Relaxed crystal structures

Ta2Zn4N (R-3m), relaxed in r2SCAN:
{"group": "R-3m", "cell": {"a": 2.913, "c": 40.466}, "sites": [["Ta", "6c", 0, 0, 0.3679], ["Zn", "6c", 0, 0, 0.0904], ["Zn", "6c", 0, 0, 0.192], ["N", "3a", 0, 0, 0]]}

Ta2Zn4N (P63/mmc), relaxed in r2SCAN:
{"group": "P6_3/mmc", "cell": {"a": 2.904, "c": 27.042}, "sites": [["N", "2b", 0, 0, 0.25], ["Ta", "4f", "1/3", "2/3", 0.1968], ["Zn", "4f", "2/3", "1/3", 0.1129], ["Zn", "4f", "1/3", "2/3", 0.0377]]}

Ta2Zn4N (P312), relaxed in r2SCAN:
{"group": "P312", "cell": {"a": 5.248, "c": 11.934}, "sites": [["N", "1a", 0, 0, 0], ["N", "1c", "1/3", "2/3", 0], ["N", "1e", "2/3", "1/3", 0], ["Ta", "6l", 0.327, 0.0007, 0.113], ["Zn", "2g", 0, 0, 0.3004], ["Zn", "6l", 0.537, -0.0006, 0.312], ["Zn", "1d", "1/3", "2/3", 0.5], ["Zn", "3k", 0.8338, 0.1662, 0.5]]}

Ta2Zn4N (I4122), relaxed in r2SCAN:
{"group": "I4_122", "cell": {"a": 8.098, "c": 11.61}, "sites": [["Ta", "8c", 0, 0, 0.182], ["Ta", "8d", 0.1825, 0.1825, 0], ["Zn", "8e", -0.1965, 0.1965, 0], ["Zn", "8f", 0.4844, 0.25, 0.125], ["Zn", "16g", 0.0057, 0.8342, 0.4141], ["N", "8f", 0.0045, 0.25, 0.125]]}

Ta2Zn4N (P3m1), relaxed in r2SCAN:
{"group": "P3m1", "cell": {"a": 5.739, "c": 27.555}, "sites": [["Ta", "1a", 0, 0, 0], ["Ta", "3d", 0.5, 0.5, 0.0003], ["Ta", "1a", 0, 0, 0.1046], ["Ta", "3d", 0.5008, 0.4992, 0.1064], ["Ta", "1a", 0, 0, 0.8944], ["Ta", "3d", 0.4997, 0.5003, 0.8946], ["N", "1b", "1/3", "2/3", 0.053], ["N", "3d", 0.8331, 0.1669, 0.0525], ["N", "1b", "1/3", "2/3", 0.9481], ["N", "3d", 0.8331, 0.1669, 0.9478], ["Zn", "1c", "2/3", "1/3", 0.1911], ["Zn", "3d", 0.1647, 0.8353, 0.1884], ["Zn", "1a", 0, 0, 0.2682], ["Zn", "3d", 0.4959, 0.5041, 0.2639], ["Ta", "1b", "1/3", "2/3", 0.3442], ["Zn", "3d", 0.8293, 0.1707, 0.3421], ["Ta", "1c", "2/3", "1/3", 0.4227], ["Zn", "3d", 0.1653, 0.8347, 0.4225], ["Ta", "1a", 0, 0, 0.5022], ["Zn", "3d", 0.501, 0.499, 0.5022], ["Ta", "1b", "1/3", "2/3", 0.5806], ["Zn", "3d", 0.837, 0.163, 0.5827], ["Zn", "1c", "2/3", "1/3", 0.6569], ["Zn", "3d", 0.1712, 0.8288, 0.6611], ["Zn", "1a", 0, 0, 0.734], ["Zn", "3d", 0.5024, 0.4976, 0.7373], ["Zn", "1c", "2/3", "1/3", 0.8122], ["Zn", "3d", 0.1664, 0.8336, 0.8115]]}

Ta2Zn4N (P3), relaxed in r2SCAN:
{"group": "P3", "cell": {"a": 5.12, "c": 38.702}, "sites": [["Ta", "1b", "1/3", "2/3", 0], ["Ta", "1c", "2/3", "1/3", 0.0004], ["Ta", "1b", "1/3", "2/3", 0.0758], ["Ta", "1c", "2/3", "1/3", 0.0759], ["Ta", "1b", "1/3", "2/3", 0.1517], ["Ta", "1c", "2/3", "1/3", 0.1518], ["Ta", "1b", "1/3", "2/3", 0.2279], ["Ta", "1c", "2/3", "1/3", 0.2281], ["Ta", "1a", 0, 0, 0.0386], ["Ta", "1a", 0, 0, 0.1137], ["Ta", "1a", 0, 0, 0.1901], ["N", "3d", 0.3959, 0.0001, 0.0384], ["N", "3d", 0.3944, -0.0001, 0.1138], ["N", "3d", 0.3962, 0.0001, 0.1889], ["Ta", "1a", 0, 0, 0.2603], ["Zn", "3d", 0.4943, -0.0064, 0.2914], ["Ta", "1a", 0, 0, 0.3317], ["Zn", "1c", "2/3", "1/3", 0.3429], ["Ta", "1b", "1/3", "2/3", 0.3585], ["Zn", "3d", 0.8329, 0.1666, 0.3955], ["Ta", "1b", "1/3", "2/3", 0.4326], ["Zn", "1a", 0, 0, 0.4481], ["Ta", "1c", "2/3", "1/3", 0.4602], ["Zn", "3d", 0.1719, 0.8278, 0.4989], ["Ta", "1c", "2/3", "1/3", 0.5329], ["Zn", "1a", 0, 0, 0.5556], ["Ta", "1b", "1/3", "2/3", 0.5617], ["Zn", "1c", "2/3", "1/3", 0.6002], ["Zn", "3d", 0.1661, 0.834, 0.6215], ["Zn", "1a", 0, 0, 0.6769], ["Zn", "3d", 0.5001, 0.0002, 0.6885], ["Zn", "1c", "2/3", "1/3", 0.7495], ["Zn", "3d", 0.166, 0.8341, 0.7538], ["Zn", "1a", 0, 0, 0.8184], ["Zn", "3d", 0.5007, 0.0008, 0.816], ["Zn", "1c", "2/3", "1/3", 0.8818], ["Zn", "3d", 0.1645, 0.8337, 0.8785], ["Zn", "3d", 0.4894, -0.0004, 0.9392], ["Zn", "1a", 0, 0, 0.9691]]}

Ta2Zn4N (P-6), relaxed in r2SCAN:
{"group": "P-6", "cell": {"a": 5.264, "c": 36.098}, "sites": [["N", "3j", 0.671, -0.0002, 0], ["Ta", "6l", 0.346, 0.0005, 0.0396], ["N", "2g", 0, 0, 0.0734], ["Ta", "6l", 0.6671, 0, 0.1067], ["N", "2h", "1/3", "2/3", 0.1416], ["N", "2i", "2/3", "1/3", 0.1416], ["Ta", "6l", 0.3199, 0.0006, 0.1754], ["Zn", "2g", 0, 0, 0.2393], ["Zn", "6l", 0.5342, 0, 0.2407], ["Zn", "2h", "1/3", "2/3", 0.3046], ["Zn", "6l", 0.8341, 0.1671, 0.3042], ["Zn", "2g", 0, 0, 0.3692], ["Zn", "6l", 0.4982, 0.0004, 0.368], ["Zn", "2h", "1/3", "2/3", 0.433], ["Zn", "6l", 0.8334, 0.167, 0.4335], ["Zn", "1b", 0, 0, 0.5], ["Zn", "3k", 0.5005, -0.0004, 0.5]]}

Ta2Zn4N (P3), relaxed in r2SCAN:
{"group": "P3", "cell": {"a": 5.143, "c": 37.956}, "sites": [["Ta", "1b", "1/3", "2/3", 0], ["Ta", "1c", "2/3", "1/3", 0], ["Ta", "1b", "1/3", "2/3", 0.0773], ["Ta", "1c", "2/3", "1/3", 0.0773], ["Ta", "1b", "1/3", "2/3", 0.1544], ["Ta", "1c", "2/3", "1/3", 0.1544], ["Ta", "1b", "1/3", "2/3", 0.2318], ["Ta", "1c", "2/3", "1/3", 0.2322], ["Ta", "1a", 0, 0, 0.0368], ["Ta", "1a", 0, 0, 0.1157], ["Ta", "1a", 0, 0, 0.1933], ["N", "3d", 0.3953, -0.0001, 0.0392], ["N", "3d", 0.3934, 0.0001, 0.1158], ["N", "3d", 0.3958, 0.0001, 0.1921], ["Ta", "1a", 0, 0, 0.2649], ["Zn", "3d", 0.4946, -0.0065, 0.2964], ["Ta", "1a", 0, 0, 0.3372], ["Zn", "1c", "2/3", "1/3", 0.3488], ["Ta", "1b", "1/3", "2/3", 0.3648], ["Zn", "3d", 0.8323, 0.1675, 0.4023], ["Ta", "1b", "1/3", "2/3", 0.4402], ["Zn", "1a", 0, 0, 0.4544], ["Ta", "1c", "2/3", "1/3", 0.4703], ["Zn", "3d", 0.171, 0.83, 0.5057], ["Ta", "1c", "2/3", "1/3", 0.546], ["Zn", "1a", 0, 0, 0.5593], ["Zn", "1b", "1/3", "2/3", 0.5603], ["Zn", "1c", "2/3", "1/3", 0.6212], ["Zn", "3d", 0.1665, 0.833, 0.6151], ["Zn", "1a", 0, 0, 0.6764], ["Zn", "3d", 0.4994, -0.0016, 0.6827], ["Zn", "1c", "2/3", "1/3", 0.7478], ["Zn", "3d", 0.1655, 0.8347, 0.7486], ["Zn", "1a", 0, 0, 0.8224], ["Zn", "3d", 0.4989, -0.0016, 0.814], ["Zn", "1c", "2/3", "1/3", 0.8757], ["Zn", "3d", 0.1648, 0.8365, 0.8826], ["Zn", "3d", 0.5013, 0.0011, 0.9387], ["Ta", "1a", 0, 0, 0.9633]]}

Ta2Zn4N (P3), relaxed in r2SCAN:
{"group": "P3", "cell": {"a": 5.123, "c": 38.407}, "sites": [["Ta", "1b", "1/3", "2/3", 0], ["Ta", "1c", "2/3", "1/3", 0], ["Ta", "1b", "1/3", "2/3", 0.0766], ["Ta", "1c", "2/3", "1/3", 0.0766], ["Ta", "1b", "1/3", "2/3", 0.1529], ["Ta", "1c", "2/3", "1/3", 0.1529], ["Ta", "1b", "1/3", "2/3", 0.2297], ["Ta", "1c", "2/3", "1/3", 0.2299], ["Ta", "1a", 0, 0, 0.0376], ["Ta", "1a", 0, 0, 0.1146], ["Ta", "1a", 0, 0, 0.1915], ["N", "3d", 0.3961, 0.0001, 0.0389], ["N", "3d", 0.3944, 0, 0.1147], ["N", "3d", 0.3963, 0.0001, 0.1903], ["Ta", "1a", 0, 0, 0.2622], ["Zn", "3d", 0.4944, -0.007, 0.2939], ["Ta", "1a", 0, 0, 0.3334], ["Zn", "1c", "2/3", "1/3", 0.3454], ["Ta", "1b", "1/3", "2/3", 0.3632], ["Zn", "3d", 0.8363, 0.1632, 0.3973], ["Ta", "1b", "1/3", "2/3", 0.4371], ["Zn", "1a", 0, 0, 0.4515], ["Zn", "1c", "2/3", "1/3", 0.4505], ["Zn", "3d", 0.8329, 0.1672, 0.506], ["Zn", "1b", "1/3", "2/3", 0.5115], ["Zn", "3d", 0.4996, -0.001, 0.5711], ["Zn", "1a", 0, 0, 0.5686], ["Zn", "3d", 0.831, 0.1691, 0.632], ["Zn", "1b", "1/3", "2/3", 0.6491], ["Zn", "3d", 0.4991, 0.0005, 0.7116], ["Zn", "1a", 0, 0, 0.6879], ["Zn", "1b", "1/3", "2/3", 0.7657], ["Zn", "1c", "2/3", "1/3", 0.7658], ["Ta", "1a", 0, 0, 0.757], ["Zn", "3d", 0.5005, -0.0001, 0.821], ["Zn", "1a", 0, 0, 0.8273], ["Zn", "1b", "1/3", "2/3", 0.8789], ["Zn", "1c", "2/3", "1/3", 0.8789], ["Ta", "1a", 0, 0, 0.8972], ["Zn", "3d", 0.4973, -0.0002, 0.9358], ["Ta", "1a", 0, 0, 0.9654]]}

Ta2Zn4N (P3), relaxed in r2SCAN:
{"group": "P3", "cell": {"a": 5.199, "c": 38.121}, "sites": [["Ta", "3d", 0.3306, -0.0002, 0], ["N", "1b", "1/3", "2/3", 0.0331], ["N", "1c", "2/3", "1/3", 0.0331], ["Ta", "3d", 0.6659, 0, 0.0664], ["N", "1a", 0, 0, 0.0985], ["Ta", "3d", 0.334, 0, 0.1309], ["N", "1b", "1/3", "2/3", 0.1642], ["N", "1c", "2/3", "1/3", 0.1642], ["Ta", "3d", 0.6667, 0, 0.1976], ["N", "1a", 0, 0, 0.2296], ["Ta", "3d", 0.3467, 0.0003, 0.2617], ["N", "3d", 0.6689, -0.0001, 0.2995], ["Ta", "3d", 0.3338, -0.0001, 0.3363], ["Zn", "1a", 0, 0, 0.394], ["Zn", "1b", "1/3", "2/3", 0.3935], ["Zn", "1c", "2/3", "1/3", 0.3934], ["Zn", "3d", 0.4944, 0.001, 0.4517], ["Zn", "1a", 0, 0, 0.463], ["Zn", "3d", 0.8323, 0.1694, 0.5192], ["Zn", "1b", "1/3", "2/3", 0.5168], ["Zn", "3d", 0.5, -0.0003, 0.5832], ["Zn", "1a", 0, 0, 0.5832], ["Zn", "3d", 0.8334, 0.1667, 0.6492], ["Zn", "1b", "1/3", "2/3", 0.6475], ["Zn", "3d", 0.501, 0.0032, 0.7135], ["Zn", "1a", 0, 0, 0.7129], ["Zn", "3d", 0.8336, 0.1679, 0.7798], ["Zn", "1b", "1/3", "2/3", 0.7704], ["Zn", "1a", 0, 0, 0.8385], ["Zn", "1b", "1/3", "2/3", 0.8387], ["Zn", "1c", "2/3", "1/3", 0.8385], ["Zn", "3d", 0.333, 0.007, 0.8899], ["Zn", "1a", 0, 0, 0.9418], ["Zn", "1b", "1/3", "2/3", 0.9416], ["Zn", "1c", "2/3", "1/3", 0.9422]]}

TaZn2 (Fd-3m), no spin, relaxed in r2SCAN:
{"group": "Fd-3m", "origin": 2, "cell": {"a": 7.039}, "sites": [["Ta", "8a", 0.125, 0.125, 0.125], ["Zn", "16d", 0.5, 0.5, 0.5]]}

Ta2Zn4N (P3), relaxed in PBEsol:
{"group": "P3", "cell": {"a": 5.124, "c": 37.628}, "sites": [["Ta", "1b", "1/3", "2/3", 0], ["Ta", "1c", "2/3", "1/3", 0], ["Ta", "1b", "1/3", "2/3", 0.0775], ["Ta", "1c", "2/3", "1/3", 0.0775], ["Ta", "1b", "1/3", "2/3", 0.1549], ["Ta", "1c", "2/3", "1/3", 0.1549], ["Ta", "1b", "1/3", "2/3", 0.2325], ["Ta", "1c", "2/3", "1/3", 0.2328], ["Ta", "1a", 0, 0, 0.037], ["Ta", "1a", 0, 0, 0.116], ["Ta", "1a", 0, 0, 0.1938], ["N", "3d", 0.3964, -0.0001, 0.0392], ["N", "3d", 0.3948, 0.0001, 0.1161], ["N", "3d", 0.397, 0.0001, 0.1928], ["Ta", "1a", 0, 0, 0.2655], ["Zn", "3d", 0.4947, -0.0067, 0.297], ["Ta", "1a", 0, 0, 0.3378], ["Zn", "1c", "2/3", "1/3", 0.3495], ["Ta", "1b", "1/3", "2/3", 0.3655], ["Zn", "3d", 0.8325, 0.1677, 0.4031], ["Ta", "1b", "1/3", "2/3", 0.441], ["Zn", "1a", 0, 0, 0.4554], ["Ta", "1c", "2/3", "1/3", 0.4713], ["Zn", "3d", 0.171, 0.8297, 0.5068], ["Ta", "1c", "2/3", "1/3", 0.5466], ["Zn", "1a", 0, 0, 0.5609], ["Zn", "1b", "1/3", "2/3", 0.562], ["Zn", "1c", "2/3", "1/3", 0.6218], ["Zn", "3d", 0.1664, 0.8331, 0.6174], ["Zn", "1a", 0, 0, 0.6799], ["Zn", "3d", 0.4995, -0.0012, 0.684], ["Zn", "1c", "2/3", "1/3", 0.7485], ["Zn", "3d", 0.1657, 0.8345, 0.7496], ["Zn", "1a", 0, 0, 0.8213], ["Zn", "3d", 0.4989, -0.0015, 0.8142], ["Zn", "1c", "2/3", "1/3", 0.8757], ["Zn", "3d", 0.1647, 0.8366, 0.8822], ["Zn", "3d", 0.5012, 0.0011, 0.9385], ["Ta", "1a", 0, 0, 0.9632]]}

Ta2Zn4N (P-6), relaxed in PBEsol:
{"group": "P-6", "cell": {"a": 5.238, "c": 35.955}, "sites": [["N", "3j", 0.6708, -0.0001, 0], ["Ta", "6l", 0.3429, 0.0002, 0.0395], ["N", "2g", 0, 0, 0.0738], ["Ta", "6l", 0.667, -0.0001, 0.1069], ["N", "2h", "1/3", "2/3", 0.1418], ["N", "2i", "2/3", "1/3", 0.1417], ["Ta", "6l", 0.3214, 0.0006, 0.1754], ["Zn", "2g", 0, 0, 0.2388], ["Zn", "6l", 0.5332, -0.0001, 0.2412], ["Zn", "2h", "1/3", "2/3", 0.305], ["Zn", "6l", 0.8345, 0.1673, 0.3045], ["Zn", "2g", 0, 0, 0.3695], ["Zn", "6l", 0.4981, 0.0004, 0.3685], ["Zn", "2h", "1/3", "2/3", 0.4335], ["Zn", "6l", 0.8334, 0.167, 0.4339], ["Zn", "1b", 0, 0, 0.5], ["Zn", "3k", 0.5005, -0.0003, 0.5]]}

Ta2Zn4N (P2/m), relaxed in r2SCAN:
{"group": "P2/m", "cell": {"a": 7.177, "b": 2.954, "c": 18.74, "beta": 94.01}, "sites": [["Ta", "2m", 0.0303, 0, 0.0803], ["Ta", "2m", 0.4395, 0, 0.1164], ["Ta", "2n", 0.1962, 0.5, 0.8154], ["Ta", "2n", 0.302, 0.5, 0.9809], ["Zn", "2m", 0.1042, 0, 0.5614], ["Zn", "2m", 0.1343, 0, 0.2268], ["Zn", "2m", 0.2896, 0, 0.6915], ["Zn", "2m", 0.3398, 0, 0.3513], ["Zn", "2n", 0.0112, 0.5, 0.328], ["Zn", "2n", 0.2168, 0.5, 0.4543], ["Zn", "2n", 0.4187, 0.5, 0.5739], ["Zn", "2n", 0.4494, 0.5, 0.243], ["N", "2m", 0.2694, 0, 0.8956], ["N", "2n", 0.2377, 0.5, 0.0886]]}
